Relaxed structures: Im-3m Na(110) on Im-3m Ir3Ge7(110)

4 cells of Na(110) on 1 of Ir3Ge7(110), with [1-11] along [1-1-1]; the film is strained by +3.7% and +3.7% in the plane and −2.7% along its normal. The learned potential PET-MAD placed the film on the substrate, for up to three pairs of terminations. DFT then relaxed up to 6 Å on each side of the interface, with the rest of the substrate held and the rest of the film rigid, and the same atoms of each slab alone.

The interface (28 Ge, 12 Ir and 16 Na atoms), relaxed in r2SCAN+rVV10:
56
Lattice="7.5121 0 0 -2.504 7.0824 0 0 0 35.84" pbc="T T F"
Ge 3.639 2.723 6.815
Ge 1.381 4.335 6.807
Ge 5.09 0.007 8.275
Ge 6.699 2.28 8.275
Ge -1.696 4.811 8.279
Ge -0.094 7.074 8.279
Ir 1.677 2.371 8.534
Ir 3.331 4.712 8.534
Ge 3.792 2.626 9.854
Ge 1.211 4.452 9.853
Ge 0.82 1.162 10.467
Ir 5.822 1.194 10.529
Ir -0.816 5.891 10.535
Ge 4.185 5.92 10.468
Ge 3.756 0.003 11.364
Ge -1.253 3.543 11.363
Ir 4.206 2.338 12.455
Ge 1.666 2.356 12.486
Ir 0.802 4.745 12.455
Ge 3.342 4.727 12.486
Ge 6.26 0.885 13.006
Ge -1.252 6.197 13.006
Ir 0.812 1.147 14.539
Ge 3.334 1.187 14.535
Ge 0.001 3.534 14.529
Ge 5 3.544 14.535
Ge 1.677 5.903 14.529
Ir 4.198 5.935 14.539
Ge 6.29 0.865 16.046
Ge -1.28 6.217 16.056
Ir 0.754 4.779 16.548
Ir 4.243 2.312 16.562
Ge 1.712 2.42 16.596
Ge 3.298 4.662 16.596
Ge -1.238 3.546 17.678
Ge 1.252 7.069 17.677
Ir 5.902 1.14 18.43
Ir -0.913 5.958 18.456
Ge 0.812 1.172 18.728
Ge 4.175 5.929 18.73
Na 1.627 4.162 19.428
Na 3.368 0.655 20.461
Na 5.508 3.694 20.461
Na 7.039 0.341 21.18
Na -0.454 5.64 23.312
Na 1.127 2.273 23.357
Na 3.249 5.288 23.368
Na 4.835 1.909 23.579
Na 3.437 0.238 26.226
Na 7.194 0.238 26.226
Na 2.186 3.779 26.226
Na 5.941 3.779 26.226
Na 0.934 2.013 29.101
Na 4.69 2.013 29.101
Na -0.318 5.554 29.101
Na 3.438 5.554 29.101

The slab of Im-3m Ir3Ge7(110) alone (28 Ge and 12 Ir atoms), relaxed in r2SCAN+rVV10:
40
Lattice="7.5121 0 0 -2.504 7.0824 0 0 0 25.6" pbc="T T F"
Ge 3.639 2.723 6.877
Ge 1.381 4.335 6.869
Ge 5.09 0.007 8.337
Ge 6.699 2.28 8.336
Ge -1.696 4.811 8.341
Ge -0.094 7.074 8.341
Ir 1.677 2.371 8.596
Ir 3.331 4.712 8.596
Ge 3.792 2.626 9.916
Ge 1.211 4.452 9.915
Ge 0.82 1.162 10.529
Ge 4.185 5.92 10.53
Ir 5.822 1.194 10.591
Ir -0.816 5.891 10.597
Ge 3.756 0.003 11.426
Ge -1.253 3.543 11.424
Ir 4.206 2.338 12.517
Ge 1.666 2.356 12.548
Ir 0.802 4.745 12.517
Ge 3.342 4.727 12.548
Ge 6.26 0.885 13.068
Ge -1.252 6.197 13.068
Ir 0.811 1.147 14.607
Ge 3.326 1.189 14.598
Ge 0.013 3.532 14.598
Ge 4.996 3.55 14.598
Ge 1.682 5.893 14.598
Ir 4.197 5.936 14.606
Ge 6.263 0.883 16.059
Ge -1.254 6.198 16.06
Ir 4.244 2.31 16.609
Ir 0.765 4.772 16.609
Ge 1.721 2.433 16.709
Ge 3.288 4.648 16.709
Ge -1.251 3.541 17.85
Ge 1.252 7.081 17.851
Ir 5.919 1.126 18.397
Ir -0.911 5.955 18.399
Ge 0.78 1.103 18.732
Ge 4.228 5.979 18.731

The strained slab of Im-3m Na(110) alone (16 Na atoms), relaxed in r2SCAN+rVV10:
16
Lattice="7.5121 0 0 -2.504 7.0824 0 0 0 21.6" pbc="T T F"
Na 3.445 0.237 6.69
Na 7.201 0.242 6.694
Na 2.193 3.778 6.691
Na 5.95 3.783 6.694
Na 0.946 2.008 9.339
Na 4.703 2.003 9.336
Na 3.451 5.544 9.337
Na -0.306 5.55 9.339
Na 3.439 0.243 12.218
Na 7.195 0.243 12.218
Na 2.187 3.784 12.218
Na 5.943 3.784 12.218
Na 0.935 2.018 15.093
Na 4.691 2.018 15.093
Na -0.317 5.559 15.093
Na 3.439 5.559 15.093

The interface (28 Ge, 12 Ir and 16 Na atoms), relaxed in r2SCAN+rVV10:
56
Lattice="7.5121 0 0 -2.504 7.0824 0 0 0 35.84" pbc="T T F"
Ge 0.786 1.124 7.09
Ge 4.208 5.966 7.085
Ir 5.906 1.133 7.405
Ir -0.914 5.951 7.408
Ge 6.249 3.543 7.949
Ge 1.245 7.082 7.949
Ge 1.718 2.434 9.062
Ge 3.284 4.65 9.059
Ir 4.237 2.315 9.229
Ir 0.764 4.773 9.227
Ge 6.275 0.869 9.741
Ge -1.274 6.206 9.743
Ge 3.323 1.178 11.205
Ge 0.002 3.528 11.202
Ge 5.003 3.552 11.207
Ge 1.681 5.902 11.207
Ir 0.801 1.136 11.267
Ir 4.203 5.947 11.27
Ge 6.26 0.885 12.769
Ge -1.252 6.197 12.769
Ir 4.221 2.325 13.316
Ge 1.68 2.378 13.269
Ge 3.326 4.704 13.271
Ir 0.785 4.755 13.316
Ge -1.253 3.541 14.364
Ge 1.252 7.082 14.362
Ge 0.829 1.171 15.275
Ir 5.831 1.189 15.288
Ir -0.822 5.893 15.289
Ge 4.18 5.91 15.276
Ge 3.797 2.626 15.837
Ge 1.213 4.456 15.836
Ir 1.703 2.405 17.19
Ir 3.308 4.677 17.191
Ge 2.375 0.008 17.489
Ge -0.78 2.238 17.495
Ge 5.791 4.845 17.497
Ge 2.637 7.073 17.49
Ge 3.521 2.838 18.973
Ge 1.487 4.244 18.971
Na 1.048 1.423 19.898
Na 3.961 5.658 19.901
Na 5.446 1.532 20.363
Na -0.427 5.56 20.366
Na 2.522 3.531 22.219
Na -2.486 7.082 23.13
Na 1.275 7.073 23.138
Na -1.23 3.539 23.173
Na 1.267 1.771 25.843
Na 5.023 1.771 25.843
Na 0.015 5.312 25.843
Na 3.771 5.312 25.843
Na 0.016 0.004 28.718
Na 3.772 0.004 28.718
Na -1.236 3.546 28.718
Na 2.52 3.546 28.718

The slab of Im-3m Ir3Ge7(110) alone (28 Ge and 12 Ir atoms), relaxed in r2SCAN+rVV10:
40
Lattice="7.5121 0 0 -2.504 7.0824 0 0 0 25.6" pbc="T T F"
Ge 4.208 5.966 6.847
Ge 0.786 1.124 6.852
Ir 5.906 1.133 7.168
Ir -0.914 5.951 7.17
Ge 6.249 3.543 7.712
Ge 1.245 7.082 7.711
Ge 1.718 2.434 8.824
Ge 3.284 4.65 8.821
Ir 4.237 2.315 8.991
Ir 0.764 4.773 8.989
Ge 6.275 0.869 9.504
Ge -1.274 6.206 9.506
Ir 0.801 1.136 11.029
Ge 3.323 1.178 10.967
Ge 0.002 3.528 10.964
Ge 5.003 3.552 10.97
Ge 1.681 5.902 10.97
Ir 4.203 5.947 11.032
Ge 6.26 0.885 12.532
Ge -1.252 6.197 12.532
Ge 1.679 2.364 13.029
Ge 3.338 4.71 13.03
Ir 4.224 2.323 13.107
Ir 0.811 4.736 13.084
Ge 3.756 0.001 14.094
Ge 6.257 3.538 14.093
Ge 0.836 1.139 15.022
Ir -0.8 5.876 15.015
Ge 4.211 5.913 15.022
Ir 5.825 1.192 15.116
Ge 3.777 2.64 15.592
Ge 1.237 4.435 15.586
Ir 1.707 2.381 16.977
Ge -0.717 2.658 17.002
Ir 3.331 4.677 16.977
Ge 2.262 6.871 17.003
Ge -1.75 4.988 17.309
Ge -0.28 7.067 17.308
Ge 3.841 2.594 18.362
Ge 1.523 4.233 18.707

The interface (28 Ge, 12 Ir and 16 Na atoms), relaxed in r2SCAN+rVV10:
56
Lattice="7.5121 0 0 -2.504 7.0824 0 0 0 35.84" pbc="T T F"
Ge -1.252 3.545 6.833
Ge 1.795 2.284 7.596
Ge 3.201 4.76 7.628
Ir 4.345 2.456 7.755
Ir 0.668 4.623 7.755
Ge 6.341 0.675 7.986
Ge -1.355 6.427 7.952
Ge 3.344 1.184 9.655
Ge 1.65 5.899 9.655
Ir 0.805 1.139 9.838
Ge -0.013 3.482 9.752
Ge 5.022 3.593 9.759
Ir 4.194 5.937 9.83
Ge 6.226 0.9 11.216
Ge -1.224 6.173 11.213
Ir 4.207 2.333 11.822
Ge 1.688 2.359 11.789
Ir 0.8 4.748 11.82
Ge 3.316 4.721 11.788
Ge 3.756 0 12.797
Ge -1.252 3.541 12.797
Ge 0.819 1.173 13.787
Ir 5.815 1.214 13.789
Ir -0.808 5.868 13.787
Ge 4.188 5.905 13.786
Ge 3.777 2.663 14.351
Ge 1.228 4.418 14.355
Ge 2.517 0.049 15.803
Ir 1.694 2.395 15.825
Ir 3.312 4.674 15.819
Ge 2.501 7.023 15.803
Ge 6.665 2.351 15.911
Ge -1.659 4.739 15.91
Ge 3.702 2.734 17.494
Ge 1.325 4.307 17.526
Ir 5.687 1.083 17.862
Ge 0.698 1.231 17.941
Ir -0.675 6.008 17.861
Ge 4.301 5.813 17.963
Ge 1.312 6.982 18.749
Na -1.211 3.565 19.445
Na 2.613 3.788 20.244
Na 1.729 0.113 20.758
Na 5.934 0.234 20.773
Na 3.55 2.021 23.358
Na -0.174 2.122 23.368
Na 5.392 5.39 23.389
Na 1.669 5.526 23.358
Na 1.972 0.235 26.224
Na 5.728 0.235 26.224
Na 0.72 3.776 26.224
Na 4.476 3.776 26.224
Na -0.532 2.009 29.099
Na 3.224 2.009 29.099
Na -1.784 5.551 29.099
Na 1.972 5.551 29.099

The slab of Im-3m Ir3Ge7(110) alone (28 Ge and 12 Ir atoms), relaxed in r2SCAN+rVV10:
40
Lattice="7.5121 0 0 -2.504 7.0824 0 0 0 25.6" pbc="T T F"
Ge -1.252 3.545 6.835
Ge 1.795 2.284 7.598
Ge 3.201 4.76 7.63
Ir 4.345 2.456 7.757
Ir 0.668 4.623 7.756
Ge 6.341 0.675 7.987
Ge -1.355 6.427 7.954
Ge 3.344 1.184 9.657
Ge 1.65 5.899 9.656
Ir 0.805 1.139 9.84
Ge -0.013 3.482 9.754
Ge 5.022 3.593 9.761
Ir 4.194 5.937 9.832
Ge 6.226 0.9 11.217
Ge -1.224 6.173 11.215
Ir 4.207 2.333 11.824
Ge 1.688 2.359 11.791
Ir 0.8 4.748 11.821
Ge 3.316 4.721 11.79
Ge 3.756 0 12.798
Ge -1.252 3.541 12.798
Ge 0.823 1.174 13.792
Ir 5.815 1.21 13.797
Ir -0.809 5.871 13.796
Ge 4.184 5.906 13.791
Ge 3.768 2.666 14.333
Ge 1.238 4.416 14.332
Ge 2.512 0.061 15.824
Ir 1.691 2.412 15.833
Ir 3.315 4.669 15.832
Ge 2.493 7.018 15.824
Ge 6.654 2.342 15.919
Ge -1.648 4.739 15.918
Ge 3.838 2.691 17.312
Ge 1.167 4.388 17.316
Ir 5.631 1.102 17.864
Ir -0.626 5.979 17.864
Ge 0.685 1.191 17.961
Ge 4.32 5.888 17.957
Ge 1.251 7.081 18.828
